Relaxed crystal structures

CaCdO2 (I41/amd), relaxed in r2SCAN:
{"group": "I4_1/amd", "origin": 1, "cell": {"a": 4.76, "c": 9.431}, "sites": [["Cd", "4a", 0, 0, 0], ["Ca", "4b", 0, 0, 0.5], ["O", "8e", 0, 0, 0.2494]]}

Ac2CdO4 (I4/mmm), relaxed in r2SCAN:
{"group": "I4/mmm", "cell": {"a": 4.326, "c": 12.741}, "sites": [["Cd", "2a", 0, 0, 0], ["Ac", "4e", 0, 0, 0.3507], ["O", "4c", 0, 0.5, 0], ["O", "4d", 0, 0.5, 0.25]]}

Ac2CdO4 (Cmce), relaxed in r2SCAN:
{"group": "Cmce", "cell": {"a": 5.905, "b": 12.954, "c": 6.223}, "sites": [["Cd", "4a", 0, 0, 0], ["Ac", "8f", 0, 0.3602, 0.0137], ["O", "8e", 0.25, 0.0334, 0.25], ["O", "8f", 0, 0.1858, 0.901]]}

Ba2CdO3 (Immm), relaxed in r2SCAN:
{"group": "Immm", "cell": {"a": 13.866, "b": 4.389, "c": 3.714}, "sites": [["Cd", "2a", 0, 0, 0], ["Ba", "4e", 0.3491, 0, 0], ["O", "4e", 0.1604, 0, 0], ["O", "2d", 0, 0.5, 0]]}

Ca4CdO5 (P4/nmm), relaxed in r2SCAN:
{"group": "P4/nmm", "origin": 2, "cell": {"a": 3.383, "c": 23.796}, "sites": [["Cd", "2c", 0.25, 0.25, 0.0485], ["Ca", "2c", 0.25, 0.25, 0.248], ["Ca", "2c", 0.25, 0.25, 0.4496], ["Ca", "2c", 0.25, 0.25, 0.6513], ["Ca", "2c", 0.25, 0.25, 0.8538], ["O", "2c", 0.25, 0.25, 0.148], ["O", "2c", 0.25, 0.25, 0.3487], ["O", "2c", 0.25, 0.25, 0.5504], ["O", "2c", 0.25, 0.25, 0.7522], ["O", "2c", 0.25, 0.25, 0.9519]]}

FrRbO (F-43m), relaxed in r2SCANh:
{"group": "F-43m", "cell": {"a": 7.076}, "sites": [["O", "4a", 0, 0, 0], ["Rb", "4c", 0.25, 0.25, 0.25], ["Fr", "4d", 0.75, 0.75, 0.75]]}
